Crystal record: HgAg4As2 (R-3m)

This crystal was derived from MgAg4As2 (R-3m; itself a constructed crystal) by replacing Mg by Hg.

Structure relaxed by r2SCAN in the program VASP. Also run on that structure: the hybrid HSE06 (VASP). Relaxed separately: PBEsol (VASP) and the machine-learned potential PET-OMat-S.

Computing times, on virtual CPUs of a shared Intel Xeon server
Method | k-points | One run
r2SCAN (VASP) | 9×9×9 | 4 min on 2 CPUs
PBEsol (VASP) | 9×9×9 | 2.7 min on 1 CPU
LAK (VASP) | 9×9×9 | 8.8 min on 2 CPUs
MS-PBEl (VASP) | 9×9×9 | 3 min on 2 CPUs
HSE06 (VASP) | 8×8×8 | 47 min on 16 CPUs
PET-OMat-S | n/a | under 1 s on 1 CPU
One run is the wall time to compute the 7-atom cell from scratch, at fixed geometry with those k-points, plus any analysis of its bands, orbitals and charges, which differs between methods. HSE06 (VASP) takes its exact exchange from every second k-point along each axis.

A machine-learned potential finds that this structure, once disturbed, distorts and gains at least 64 meV per atom. HSE06 tends to make a metal's bands too wide and its moments too large, so a GGA is often nearer to measurement. The density of states is a broadened average over interpolated bands, and can be 20% or more from the value at the Fermi level itself.

Property | Method and value
Formation energy (eV/atom) | r2SCAN gives 0.181, PBEsol gives 0.152, PET-OMat-S gives 0.165
Volume per atom (Å³) | r2SCAN gives 19.22, PBEsol gives 18.18, PET-OMat-S gives 19.71
Density of states at E_F (states/eV per atom) | r2SCAN gives 0.32, HSE06 gives 0.22, PBEsol gives 0.29

It has no band gap in r2SCAN. It has none in HSE06 either.

At 0 K, PET-OMat-S finds it unstable against strain. In r2SCAN it is unstable against its elements.

The crystal is trigonal (R-3m). Its primitive cell in fractional coordinates:
a, b, c = 4.674, 4.674, 7.608 Å; α, β, γ = 107.89°, 107.89°, 60°
Hg 0 0 0
As 0.2663 0.2663 0.7989
As 0.7337 0.7337 0.2011
Ag 0.1415 0.1415 0.4245
Ag 0.8585 0.8585 0.5755
Ag 0.4292 0.4292 0.2877
Ag 0.5708 0.5708 0.7123